Relaxed structures from a DFT study of the aqueous cleavage of the Si-H bond of Si(GeH3)2(OH)-H (a cluster model of SiGe) by water; 3 further explicit waters

They can include metastable forms and fragments. Learned potentials proposed many of the starting structures.

The reactants' complex (2 Ge, 16 H, 5 O and 1 Si atoms, singlet), relaxed in B3LYP-D4 in a continuum of water:
24
pbc="F F F"
O 0.849 0.975 1.134
Si -0.184 -0.125 1.846
Ge 0.083 -2.313 0.91
Ge -2.431 0.641 1.55
H 0.105 -0.195 3.307
O -0.912 0.36 -2.199
O -0.27 2.613 -0.765
O 2.873 -0.041 -0.23
O 1.563 -0.757 -2.49
H 1.65 0.606 0.653
H -0.376 -2.351 -0.562
H 1.549 -2.793 0.967
H -0.779 -3.322 1.701
H -2.929 0.375 0.115
H -3.374 -0.099 2.524
H -2.553 2.157 1.822
H -0.753 1.2 -1.701
H 2.436 -0.326 -1.076
H -1.034 3.056 -0.366
H -1.441 -0.185 -1.595
H 3.175 -0.864 0.186
H 0.658 -0.358 -2.414
H 1.944 -0.37 -3.293
H 0.151 2.116 -0.024

The products' complex (2 Ge, 16 H, 5 O and 1 Si atoms, singlet), relaxed in B3LYP-D4 in a continuum of water:
24
pbc="F F F"
O 0.42 -1.145 -1.437
Si 1.13 0.297 -1.039
Ge 3.315 0.243 -2.003
Ge 1.15 0.537 1.352
H -0.017 -2.479 2.697
O 0.35 1.588 -1.712
O -1.69 2.583 -0.301
O -1.642 -1.9 0.182
O -3.116 0.431 0.558
H -0.341 -1.452 -0.885
H 4.09 1.542 -1.691
H 4.139 -0.938 -1.446
H 3.253 0.09 -3.539
H 1.977 -0.585 2.019
H 1.778 1.885 1.773
H -0.271 0.48 1.956
H -0.417 1.978 -1.205
H -2.171 -2.642 -0.15
H -0.529 -3.028 2.828
H -1.347 3.008 0.5
H -2.622 -0.41 0.418
H -1.275 -2.21 1.028
H -3.947 0.32 0.072
H -2.217 1.808 0.025

An intermediate (2 Ge, 16 H, 5 O and 1 Si atoms, singlet), relaxed in B3LYP-D4 in a continuum of water:
24
pbc="F F F"
O -1.464 -0.951 -0.263
Si 0.087 -1.55 0.204
Ge 0.667 -2.034 -2.335
Ge 1.972 -0.065 0.269
H 0.245 -3.025 0.371
O -0.494 2.83 -1.097
O -0.284 -1.26 1.913
O -1.977 1.457 0.514
O -0.797 1.201 2.742
H -1.655 -1.021 -1.211
H 1.935 -2.959 -2.456
H 1.012 -0.919 -3.392
H -0.384 -2.883 -3.15
H 1.796 1.078 -0.766
H 2.293 0.625 1.623
H 3.261 -0.803 -0.171
H 0.368 2.377 -1.094
H -0.304 3.734 -0.797
H -1.003 -1.81 2.264
H -0.526 0.261 2.514
H -1.414 2.043 -0.105
H -1.845 0.497 0.185
H 0.03 1.705 2.793
H -1.518 1.472 1.447
